Relaxed structures: P63/mmc Hf2S(0001) on Fm-3m TiN(100)

7 cells of Hf2S(0001) on 8 of TiN(100), with [1-100] along [011]; the film is strained by +2.7% and +1.6% in the plane and −1.6% along its normal. The learned potential PET-MAD placed the film on the substrate, for up to three pairs of terminations. DFT then relaxed up to 6 Å on each side of the interface, with the rest of the substrate held and the rest of the film rigid, and the same atoms of each slab alone.

The interface (28 Hf, 48 N, 14 S and 48 Ti atoms), relaxed in r2SCAN+rVV10:
138
Lattice="-5.9858 0 0 -2.9929 -11.9716 0 0 0 35.84" pbc="T T F"
N -5.984 -8.979 6.633
N -2.991 -8.979 6.633
N -5.984 -5.986 6.633
N -2.991 -5.986 6.633
N -5.984 -2.993 6.633
N -2.991 -2.993 6.633
N -5.984 0 6.633
N -2.991 0 6.633
Ti -7.482 -10.478 6.816
Ti -4.489 -10.478 6.816
Ti -7.482 -7.485 6.816
Ti -4.489 -7.485 6.816
Ti -4.489 -4.492 6.816
Ti -1.496 -4.492 6.816
Ti -4.489 -1.499 6.816
Ti -1.496 -1.499 6.816
N -7.482 -10.477 8.797
N -4.49 -10.477 8.797
Ti -5.988 -8.981 8.817
Ti -2.995 -8.981 8.817
N -7.482 -7.484 8.797
N -4.49 -7.484 8.797
Ti -5.988 -5.988 8.817
Ti -2.995 -5.988 8.817
N -4.49 -4.491 8.797
N -1.497 -4.491 8.797
Ti -5.988 -2.995 8.817
Ti -2.995 -2.995 8.817
N -4.49 -1.498 8.797
N -1.497 -1.498 8.797
Ti -2.995 -0.002 8.817
Ti -0.002 -0.002 8.817
Ti -7.485 -10.475 10.897
Ti -4.492 -10.475 10.897
N -5.986 -8.98 10.926
N -2.993 -8.98 10.926
Ti -7.485 -7.482 10.897
Ti -4.492 -7.482 10.897
N -5.986 -5.987 10.926
N -2.993 -5.987 10.926
Ti -4.492 -4.49 10.897
Ti -1.499 -4.49 10.897
N -5.986 -2.994 10.926
N -2.993 -2.994 10.926
Ti -4.492 -1.497 10.897
Ti -1.499 -1.497 10.897
N -2.993 -0.001 10.926
N -0.001 -0.001 10.926
Ti -5.984 -11.967 13.046
Ti -2.994 -11.968 13.041
N -7.481 -10.477 13.024
N -4.488 -10.476 13.024
Ti -5.986 -8.984 13.042
Ti -2.989 -8.985 13.045
N -7.483 -7.488 13.009
N -4.489 -7.488 13.013
Ti -5.989 -5.993 13.035
Ti -2.99 -5.991 13.035
N -4.488 -4.49 12.991
N -1.495 -4.49 12.996
Ti -5.989 -2.986 13.035
Ti -2.991 -2.99 13.034
N -4.489 -1.492 13.012
N -1.498 -1.492 13.009
N -5.988 -11.97 15.148
N -5.986 -8.98 15.143
N -2.996 -8.982 15.148
Ti -7.484 -7.495 15.138
N -5.984 -5.991 15.099
N -2.993 -5.987 15.113
Ti -4.494 -4.491 15.087
Ti -1.494 -4.491 15.107
N -5.984 -2.99 15.099
N -2.993 -2.994 15.113
Ti -1.499 -1.485 15.139
N 0 0 15.143
Ti -7.489 -10.482 15.189
Ti -4.496 -10.47 15.19
Ti -4.483 -7.475 15.168
Ti -4.482 -1.505 15.168
Ti -6.005 -5.966 17.098
Ti -2.967 -5.941 17.126
Ti -6.005 -3.015 17.098
Ti -2.968 -3.039 17.126
Ti -2.988 -8.957 17.18
Ti -5.989 -8.947 17.184
Ti -5.989 -0.032 17.185
Ti -2.988 -0.024 17.179
N -7.491 -10.528 17.327
N -4.499 -10.423 17.328
N -7.491 -7.493 17.291
N -4.494 -7.404 17.299
N -4.484 -4.49 17.292
N -1.487 -4.49 17.309
N -4.494 -1.576 17.299
N -1.505 -1.487 17.291
Hf -7.532 -10.914 19.521
Hf -4.535 -10.037 19.523
Hf -7.511 -7.638 19.519
Hf -4.554 -6.719 19.462
Hf -1.275 -4.49 19.522
Hf -4.557 -2.263 19.461
Hf -1.521 -1.342 19.519
Hf -3.414 -4.492 21.811
Hf -3.398 -11.419 21.933
Hf -6.392 -9.536 21.932
Hf -3.399 -8.02 21.917
Hf -3.401 -0.963 21.915
Hf -6.387 -6.192 21.961
Hf -6.386 -2.791 21.962
S -5.384 -11.307 23.644
S -8.376 -9.647 23.645
S -2.427 -6.197 23.593
S -5.355 -4.491 23.629
S -2.427 -2.785 23.593
S -5.369 -7.903 23.655
S -5.369 -1.08 23.656
Hf -3.394 -11.333 25.349
Hf -6.387 -9.622 25.349
Hf -3.394 -7.912 25.349
Hf -6.387 -6.202 25.349
Hf -3.394 -4.492 25.349
Hf -6.387 -2.781 25.349
Hf -3.394 -1.071 25.349
Hf -7.394 -11.335 27.744
Hf -4.401 -9.625 27.744
Hf -7.394 -7.915 27.744
Hf -4.401 -6.204 27.744
Hf -1.408 -4.494 27.744
Hf -4.401 -2.784 27.744
Hf -1.408 -1.074 27.744
S -5.41 -11.338 29.239
S -2.417 -9.628 29.239
S -5.41 -7.918 29.239
S -2.417 -6.208 29.239
S -5.41 -4.497 29.239
S -2.417 -2.787 29.239
S -5.41 -1.077 29.239

The strained slab of P63/mmc Hf2S(0001) alone (28 Hf and 14 S atoms), relaxed in r2SCAN+rVV10:
42
Lattice="-5.9858 0 0 -2.9929 -11.9716 0 0 0 23.04" pbc="T T F"
Hf -7.23 -11.334 6.687
Hf -4.457 -9.61 6.665
Hf -7.269 -7.907 6.686
Hf -4.407 -6.183 6.675
Hf -1.376 -4.494 6.678
Hf -4.316 -2.794 6.683
Hf -1.452 -1.103 6.669
Hf -3.354 -11.336 8.943
Hf -6.351 -9.621 9.013
Hf -3.353 -7.91 8.957
Hf -6.348 -6.197 8.996
Hf -3.353 -4.496 8.987
Hf -6.345 -2.785 8.972
Hf -3.358 -1.08 9.007
S -5.333 -11.335 10.73
S -8.348 -9.626 10.726
S -5.335 -7.91 10.732
S -2.353 -6.209 10.731
S -5.342 -4.489 10.733
S -2.344 -2.787 10.733
S -5.352 -1.068 10.728
Hf -3.354 -11.334 12.458
Hf -6.347 -9.624 12.458
Hf -3.354 -7.913 12.458
Hf -6.347 -6.203 12.458
Hf -3.354 -4.493 12.458
Hf -6.347 -2.783 12.458
Hf -3.354 -1.072 12.458
Hf -7.354 -11.336 14.853
Hf -4.361 -9.626 14.853
Hf -7.354 -7.916 14.853
Hf -4.361 -6.206 14.853
Hf -1.368 -4.495 14.853
Hf -4.361 -2.785 14.853
Hf -1.368 -1.075 14.853
S -5.37 -11.34 16.348
S -8.363 -9.629 16.348
S -5.37 -7.919 16.348
S -2.377 -6.209 16.348
S -5.37 -4.499 16.348
S -2.377 -2.789 16.348
S -5.37 -1.078 16.348
